Relaxed structures: Cu2SiS2Te

In Cu2SiS2Te at 12 GPa, every Si atom was replaced by Ge or Sn. Each began in the structure of Cu2SiS2Te, and the atoms and the lattice relaxed at 12 GPa within its symmetry.

Cu2SiS2Te (Imm2), at 12 GPa, relaxed in HSE06 (our DFT code):
{"group": "Imm2", "cell": {"a": 3.757, "b": 10.811, "c": 5.328}, "sites": [["Cu", "4d", 0, 0.3163, 0.9872], ["S", "4d", 0, 0.1659, 0.2715], ["Si", "2a", 0, 0, 0.0776], ["Te", "2b", 0, 0.5, 0.2764]]}

Cu2SiS2Te (Imm2), at 12 GPa, relaxed in BEEF-vdW (VASP):
{"group": "Imm2", "cell": {"a": 3.781, "b": 10.884, "c": 5.362}, "sites": [["Cu", "4d", 0, 0.3156, 0.9869], ["S", "4d", 0, 0.1661, 0.272], ["Si", "2a", 0, 0, 0.0788], ["Te", "2b", 0, 0.5, 0.2748]]}

Cu2SiS2Te (Imm2), at 12 GPa, relaxed in r2SCAN+D3(BJ)-ATM+SOC (our DFT code):
{"group": "Imm2", "cell": {"a": 3.735, "b": 10.764, "c": 5.277}, "sites": [["Cu", "4d", 0, 0.3161, 0.9867], ["S", "4d", 0, 0.1678, 0.273], ["Si", "2a", 0, 0, 0.0792], ["Te", "2b", 0, 0.5, 0.2728]]}

Cu2GeS2Te (Imm2), at 12 GPa, relaxed in HSE06 (our DFT code):
{"group": "Imm2", "cell": {"a": 3.807, "b": 10.995, "c": 5.329}, "sites": [["Cu", "4d", 0, 0.3145, 0.9874], ["Ge", "2a", 0, 0, 0.0758], ["S", "4d", 0, 0.1706, 0.2788], ["Te", "2b", 0, 0.5, 0.2632]]}

Cu2GeS2Te (Imm2), at 12 GPa, relaxed in PBEsol (our DFT code):
{"group": "Imm2", "cell": {"a": 3.77, "b": 10.913, "c": 5.268}, "sites": [["Cu", "4d", 0, 0.3145, 0.9858], ["Ge", "2a", 0, 0, 0.0793], ["S", "4d", 0, 0.1751, 0.2819], ["Te", "2b", 0, 0.5, 0.2569]]}

Cu2GeS2Te (Imm2), at 12 GPa, relaxed in r2SCAN (our DFT code):
{"group": "Imm2", "cell": {"a": 3.786, "b": 10.996, "c": 5.307}, "sites": [["Cu", "4d", 0, 0.3147, 0.9877], ["Ge", "2a", 0, 0, 0.0776], ["S", "4d", 0, 0.1728, 0.2796], ["Te", "2b", 0, 0.5, 0.2593]]}

Cu2GeS2Te (Imm2), at 12 GPa, relaxed in BEEF-vdW (VASP):
{"group": "Imm2", "cell": {"a": 3.838, "b": 11.099, "c": 5.37}, "sites": [["Cu", "4d", 0, 0.3137, 0.9869], ["Ge", "2a", 0, 0, 0.0772], ["S", "4d", 0, 0.1721, 0.2806], ["Te", "2b", 0, 0.5, 0.2594]]}

Cu2GeS2Te (Imm2), at 12 GPa, relaxed in LDA (GPAW):
{"group": "Imm2", "cell": {"a": 3.74, "b": 10.852, "c": 5.238}, "sites": [["Cu", "4d", 0, 0.3155, 0.9872], ["Ge", "2a", 0, 0, 0.078], ["S", "4d", 0, 0.1754, 0.2815], ["Te", "2b", 0, 0.5, 0.2559]]}

Cu2GeS2Te (Imm2), at 12 GPa, relaxed in r2SCAN+D3(BJ)-ATM+SOC (our DFT code):
{"group": "Imm2", "cell": {"a": 3.777, "b": 10.958, "c": 5.288}, "sites": [["Cu", "4d", 0, 0.3146, 0.9874], ["Ge", "2a", 0, 0, 0.0777], ["S", "4d", 0, 0.173, 0.28], ["Te", "2b", 0, 0.5, 0.2589]]}

Cu2SnS2Te (Imm2), at 12 GPa, relaxed in HSE06 (our DFT code):
{"group": "Imm2", "cell": {"a": 3.913, "b": 11.319, "c": 5.39}, "sites": [["Cu", "4d", 0, 0.3112, 0.9856], ["S", "4d", 0, 0.1801, 0.2927], ["Sn", "2a", 0, 0, 0.0774], ["Te", "2b", 0, 0.5, 0.2375]]}

Cu2SnS2Te (Imm2), at 12 GPa, relaxed in PBEsol (our DFT code):
{"group": "Imm2", "cell": {"a": 3.847, "b": 11.256, "c": 5.352}, "sites": [["Cu", "4d", 0, 0.3121, 0.0153], ["S", "4d", 0, 0.1858, 0.7059], ["Sn", "2a", 0, 0, 0.9162], ["Te", "2b", 0, 0.5, 0.7699]]}

Cu2SnS2Te (Imm2), at 12 GPa, relaxed in r2SCAN (our DFT code):
{"group": "Imm2", "cell": {"a": 3.877, "b": 11.348, "c": 5.384}, "sites": [["Cu", "4d", 0, 0.312, 0.9864], ["S", "4d", 0, 0.1832, 0.2924], ["Sn", "2a", 0, 0, 0.0811], ["Te", "2b", 0, 0.5, 0.2328]]}

Cu2SnS2Te (Imm2), at 12 GPa, relaxed in BEEF-vdW (VASP):
{"group": "Imm2", "cell": {"a": 3.928, "b": 11.442, "c": 5.446}, "sites": [["Cu", "4d", 0, 0.3108, 0.0146], ["S", "4d", 0, 0.1826, 0.7063], ["Sn", "2a", 0, 0, 0.9197], ["Te", "2b", 0, 0.5, 0.767]]}

Cu2SnS2Te (Imm2), at 12 GPa, relaxed in LDA (GPAW):
{"group": "Imm2", "cell": {"a": 3.815, "b": 11.171, "c": 5.322}, "sites": [["Cu", "4d", 0, 0.313, 0.9862], ["S", "4d", 0, 0.1854, 0.2934], ["Sn", "2a", 0, 0, 0.0823], ["Te", "2b", 0, 0.5, 0.23]]}

Cu2SnS2Te (Imm2), at 12 GPa, relaxed in r2SCAN+D3(BJ)-ATM+SOC (our DFT code):
{"group": "Imm2", "cell": {"a": 3.866, "b": 11.304, "c": 5.367}, "sites": [["Cu", "4d", 0, 0.3118, 0.9859], ["S", "4d", 0, 0.1834, 0.293], ["Sn", "2a", 0, 0, 0.0812], ["Te", "2b", 0, 0.5, 0.2325]]}
